Relaxed structures: Fm-3m ZrC(100) on P-62m CaP(10-10)

12 cells of ZrC(100) on 3 of CaP(10-10), with [010] along [1-213]; the film is strained by +2.5% and −4.1% in the plane and +0.5% along its normal. The learned potential PET-MAD placed the film on the substrate, for up to three pairs of terminations. DFT then relaxed up to 6 Å on each side of the interface, with the rest of the substrate held and the rest of the film rigid, and the same atoms of each slab alone.

The interface (60 C, 72 Ca, 72 P and 60 Zr atoms), relaxed in r2SCAN+rVV10:
264
Lattice="5.7042 7.626 0 -11.4084 7.626 0 0 0 50.4" pbc="T T F"
Ca -2.852 5.466 7.094
Ca 2.853 5.466 7.094
P -10.304 7.566 7.128
P -6.817 7.575 7.127
P -4.599 7.566 7.128
P -1.113 7.575 7.127
P 1.105 7.566 7.128
P 4.591 7.575 7.127
Ca -2.852 13.092 7.094
Ca 0.001 2.434 7.369
Ca -5.704 10.06 7.369
Ca 0.001 10.06 7.369
P -3.978 3.79 9.214
P -1.726 3.786 9.211
P 1.726 3.79 9.214
P -7.43 11.412 9.211
P -3.978 11.416 9.214
P -1.726 11.412 9.211
Ca -5.707 6.144 9.33
Ca -0.003 6.144 9.33
Ca -8.556 8.672 9.261
Ca -2.852 8.672 9.261
Ca 2.852 8.672 9.261
Ca -5.707 13.77 9.33
Ca 0 2.622 11.324
Ca -5.704 10.248 11.324
Ca 0 10.248 11.324
P -10.261 7.626 11.474
P -6.852 7.626 11.474
P -4.557 7.626 11.474
P -1.148 7.626 11.474
P 1.147 7.626 11.474
P 4.557 7.626 11.474
Ca -2.852 5.176 11.633
Ca 2.852 5.176 11.633
Ca -2.852 12.802 11.633
Ca -8.556 8.989 13.516
Ca -2.852 8.989 13.516
Ca 2.852 8.989 13.516
P -4.557 3.813 13.675
P -1.147 3.813 13.675
P 1.147 3.813 13.675
P -6.852 11.439 13.675
P -4.557 11.439 13.675
P -1.147 11.439 13.675
Ca -5.704 6.451 13.842
Ca 0 6.451 13.842
Ca -5.704 14.077 13.842
Ca 0 2.349 15.877
Ca -2.852 4.9 15.877
Ca 2.852 4.9 15.877
P -9.674 7.626 15.877
P -7.439 7.626 15.877
P -3.97 7.626 15.877
P -1.734 7.626 15.877
P 1.734 7.626 15.877
P 3.97 7.626 15.877
Ca -5.704 9.975 15.877
Ca 0 9.975 15.877
Ca -2.852 12.526 15.877
Ca -5.704 6.451 17.911
Ca 0 6.451 17.911
Ca -5.704 14.077 17.911
P -4.557 3.813 18.078
P -1.147 3.813 18.078
P 1.147 3.813 18.078
P -6.852 11.439 18.078
P -4.557 11.439 18.078
P -1.147 11.439 18.078
Ca -8.556 8.989 18.238
Ca -2.852 8.989 18.238
Ca 2.852 8.989 18.238
Ca -2.852 5.176 20.12
Ca 2.852 5.176 20.12
Ca -2.852 12.802 20.12
P -10.261 7.626 20.28
P -6.852 7.626 20.28
P -4.557 7.626 20.28
P -1.148 7.626 20.28
P 1.147 7.626 20.28
P 4.557 7.626 20.28
Ca 0 2.638 20.446
Ca -5.704 10.264 20.446
Ca 0 10.264 20.446
P -3.97 3.813 22.481
P -1.734 3.813 22.481
P 1.734 3.813 22.481
Ca -5.704 6.162 22.481
Ca 0 6.162 22.481
Ca -8.556 8.713 22.481
Ca -2.852 8.713 22.481
Ca 2.852 8.713 22.481
P -7.439 11.439 22.481
P -3.97 11.439 22.481
P -1.734 11.439 22.481
Ca -5.704 13.788 22.481
Ca 0 2.638 24.516
Ca -5.704 10.264 24.516
Ca 0 10.264 24.516
P -10.261 7.626 24.682
P -6.852 7.626 24.682
P -4.557 7.626 24.682
P -1.148 7.626 24.682
P 1.147 7.626 24.682
P 4.557 7.626 24.682
Ca -2.852 5.176 24.842
Ca 2.852 5.176 24.842
Ca -2.852 12.802 24.842
Ca -2.839 8.941 26.704
Ca -8.535 9.03 26.68
P -1.151 3.818 26.839
P 1.163 3.841 26.829
Ca 2.833 8.991 26.753
P -4.538 11.446 26.843
P -4.592 3.772 26.905
P -6.826 11.448 26.874
P -1.185 11.425 26.871
Ca -5.723 6.409 27.028
Ca 0.008 6.425 27.054
Ca -5.707 14.096 27.079
Ca 0.058 2.329 28.946
P -3.997 7.498 29.003
P -9.606 7.682 29.036
P -7.395 7.775 29.047
Ca -5.522 9.938 28.981
Ca -2.965 12.574 29.032
Ca 2.928 4.971 29.084
P -1.738 7.458 29.074
P 3.968 7.662 29.147
Ca -0.161 9.948 29.106
Ca -2.937 4.813 29.17
P 1.71 7.64 29.152
P -6.129 11.942 30.89
P -1.017 3.664 31.14
P 1.225 3.755 31.094
Ca 0.036 6.25 31.184
Ca -6.176 6.451 31.151
P -1.607 11.277 31.21
Ca -2.952 8.576 31.326
Ca 2.753 9.255 31.287
Ca -7.94 9.73 31.343
Ca -5.408 14.562 31.272
P -5.024 3.9 31.379
P -4.801 10.515 31.977
C -7.086 7.08 33.665
C -4.281 10.932 33.705
C -3.757 7.743 33.79
C -0.46 8.399 33.827
C 2.866 9.044 33.817
C -7.656 10.251 33.849
Zr -6.249 12.199 33.838
C -4.776 14.119 33.779
Zr -1.399 3.342 33.896
Zr 1.886 3.952 33.876
C 0.034 5.291 33.924
C 3.321 5.873 33.938
Zr -2.777 12.841 33.871
C 0.481 1.987 33.973
C -3.254 4.599 34.037
Zr -5.138 5.795 34.02
Zr -9.065 8.357 34.047
Zr -5.734 8.95 33.952
Zr -2.285 9.71 34.029
Zr 0.964 10.325 33.957
Zr -1.876 6.497 34.066
Zr 1.451 7.139 34.069
Zr 4.744 7.77 34.089
C -0.913 11.586 34.088
C 1.908 3.937 36.239
C -9.015 8.368 36.236
C -5.696 9.021 36.218
C -2.373 9.668 36.227
Zr -4.302 10.929 36.249
C -6.169 12.188 36.196
C -2.858 12.843 36.184
Zr 0.482 2.057 36.283
C -1.396 3.309 36.268
Zr -3.294 4.564 36.299
Zr 0.025 5.199 36.288
Zr 3.342 5.824 36.284
C -5.207 5.868 36.256
C -1.88 6.505 36.264
Zr -7.116 7.109 36.314
C 1.441 7.135 36.261
C 4.76 7.749 36.262
Zr -3.795 7.76 36.302
Zr -0.452 8.402 36.327
Zr 2.86 9.046 36.315
Zr -7.599 10.3 36.259
C 0.977 10.291 36.269
Zr -0.937 11.578 36.292
Zr -4.737 14.077 36.279
C 0.489 2.035 38.627
Zr -1.413 3.306 38.627
Zr 1.915 3.942 38.627
C -3.314 4.577 38.627
C 0.013 5.213 38.627
Zr -5.216 5.848 38.627
C 3.341 5.848 38.627
Zr -1.888 6.484 38.627
C -7.117 7.119 38.627
Zr 1.439 7.119 38.627
C -3.79 7.755 38.627
Zr 4.767 7.755 38.627
Zr -9.018 8.39 38.627
C -0.462 8.39 38.627
Zr -5.691 9.026 38.627
C 2.865 9.026 38.627
Zr -2.364 9.661 38.627
C -7.592 10.297 38.627
Zr 0.964 10.297 38.627
C -4.265 10.932 38.627
C -0.937 11.568 38.627
Zr -6.166 12.203 38.627
Zr -2.839 12.839 38.627
C -4.74 14.11 38.627
Zr 0.488 2.038 40.954
C -1.417 3.303 40.993
C 1.911 3.939 40.993
Zr -3.315 4.58 40.954
Zr 0.013 5.216 40.954
C -5.22 5.845 40.993
Zr 3.34 5.851 40.954
C -1.892 6.481 40.993
Zr -7.117 7.122 40.954
C 1.435 7.116 40.993
Zr -3.79 7.758 40.954
C 4.763 7.752 40.993
C -9.023 8.387 40.993
Zr -0.463 8.393 40.954
C -5.695 9.023 40.993
Zr 2.865 9.029 40.954
C -2.368 9.658 40.993
Zr -7.593 10.3 40.954
C 0.96 10.294 40.993
Zr -4.265 10.935 40.954
Zr -0.938 11.571 40.954
C -6.17 12.2 40.993
C -2.843 12.836 40.993
Zr -4.741 14.113 40.954
C 0.487 2.032 43.336
Zr -1.415 3.305 43.258
Zr 1.913 3.941 43.258
C -3.315 4.574 43.336
C 0.012 5.21 43.336
Zr -5.218 5.847 43.258
C 3.34 5.845 43.336
Zr -1.89 6.483 43.258
C -7.118 7.116 43.336
Zr 1.437 7.118 43.258
C -3.791 7.752 43.336
Zr 4.765 7.754 43.258
Zr -9.021 8.389 43.258
C -0.463 8.387 43.336
Zr -5.693 9.025 43.258
C 2.864 9.023 43.336
Zr -2.366 9.66 43.258
C -7.593 10.294 43.336
Zr 0.962 10.296 43.258
C -4.266 10.929 43.336
C -0.939 11.565 43.336
Zr -6.168 12.202 43.258
Zr -2.841 12.838 43.258
C -4.742 14.107 43.336

The strained slab of Fm-3m ZrC(100) alone (60 C and 60 Zr atoms), relaxed in r2SCAN+rVV10:
120
Lattice="5.7042 7.626 0 -11.4084 7.626 0 0 0 23.04" pbc="T T F"
C 0.494 2.023 6.82
C -3.308 4.565 6.82
C 0.019 5.2 6.82
C 3.346 5.836 6.82
C -7.111 7.107 6.82
C -3.784 7.742 6.82
C -0.456 8.378 6.82
C 2.871 9.013 6.82
C -7.587 10.284 6.82
C -4.259 10.919 6.82
C -0.932 11.555 6.82
C -4.735 14.097 6.82
Zr -1.407 3.295 6.882
Zr 1.92 3.93 6.882
Zr -5.21 5.837 6.882
Zr -1.883 6.472 6.882
Zr 1.445 7.108 6.882
Zr 4.772 7.743 6.882
Zr -9.013 8.379 6.882
Zr -5.685 9.014 6.882
Zr -2.358 9.65 6.882
Zr 0.97 10.285 6.882
Zr -6.161 12.192 6.882
Zr -2.833 12.827 6.882
C -1.407 3.295 9.139
C 1.92 3.93 9.139
C -5.21 5.837 9.139
C -1.883 6.472 9.139
C 1.445 7.108 9.139
C 4.772 7.743 9.139
C -9.013 8.379 9.139
C -5.686 9.014 9.139
C -2.358 9.65 9.139
C 0.969 10.285 9.139
C -6.161 12.192 9.139
C -2.833 12.827 9.139
Zr 0.495 2.025 9.18
Zr -3.308 4.567 9.18
Zr 0.019 5.202 9.18
Zr 3.347 5.838 9.18
Zr -7.111 7.109 9.18
Zr -3.784 7.744 9.18
Zr -0.456 8.38 9.18
Zr 2.871 9.015 9.18
Zr -7.586 10.286 9.18
Zr -4.259 10.922 9.18
Zr -0.931 11.557 9.18
Zr -4.734 14.099 9.18
C 0.495 2.025 11.521
Zr -1.407 3.295 11.521
Zr 1.921 3.931 11.521
C -3.308 4.566 11.521
C 0.019 5.202 11.521
Zr -5.21 5.838 11.521
C 3.347 5.837 11.521
Zr -1.882 6.473 11.521
C -7.111 7.108 11.521
Zr 1.445 7.109 11.521
C -3.784 7.744 11.521
Zr 4.773 7.744 11.521
Zr -9.012 8.38 11.521
C -0.456 8.379 11.521
Zr -5.685 9.015 11.521
C 2.871 9.015 11.521
Zr -2.358 9.65 11.521
C -7.586 10.286 11.521
Zr 0.97 10.286 11.521
C -4.259 10.921 11.521
C -0.931 11.557 11.521
Zr -6.16 12.193 11.521
Zr -2.833 12.828 11.521
C -4.734 14.099 11.521
Zr 0.494 2.027 13.848
Zr -3.309 4.569 13.848
Zr 0.019 5.205 13.848
Zr 3.346 5.84 13.848
Zr -7.112 7.112 13.848
Zr -3.784 7.747 13.848
Zr -0.457 8.383 13.848
Zr 2.871 9.018 13.848
Zr -7.587 10.289 13.848
Zr -4.259 10.924 13.848
Zr -0.932 11.56 13.848
Zr -4.735 14.102 13.848
C -1.411 3.292 13.886
C 1.916 3.928 13.886
C -5.214 5.834 13.886
C -1.886 6.47 13.886
C 1.441 7.105 13.886
C 4.768 7.741 13.886
C -9.017 8.376 13.886
C -5.689 9.012 13.886
C -2.362 9.647 13.886
C 0.966 10.283 13.886
C -6.165 12.189 13.886
C -2.837 12.825 13.886
C 0.493 2.021 16.229
Zr -1.409 3.295 16.151
Zr 1.918 3.93 16.151
C -3.309 4.563 16.229
C 0.018 5.199 16.229
Zr -5.212 5.837 16.151
C 3.345 5.834 16.229
Zr -1.884 6.472 16.151
C -7.112 7.105 16.229
Zr 1.443 7.107 16.151
C -3.785 7.741 16.229
Zr 4.771 7.743 16.151
Zr -9.015 8.379 16.151
C -0.457 8.376 16.229
Zr -5.687 9.014 16.151
C 2.87 9.012 16.229
Zr -2.36 9.649 16.151
C -7.588 10.283 16.229
Zr 0.968 10.285 16.151
C -4.26 10.918 16.229
C -0.933 11.554 16.229
Zr -6.163 12.191 16.151
Zr -2.835 12.827 16.151
C -4.736 14.096 16.229
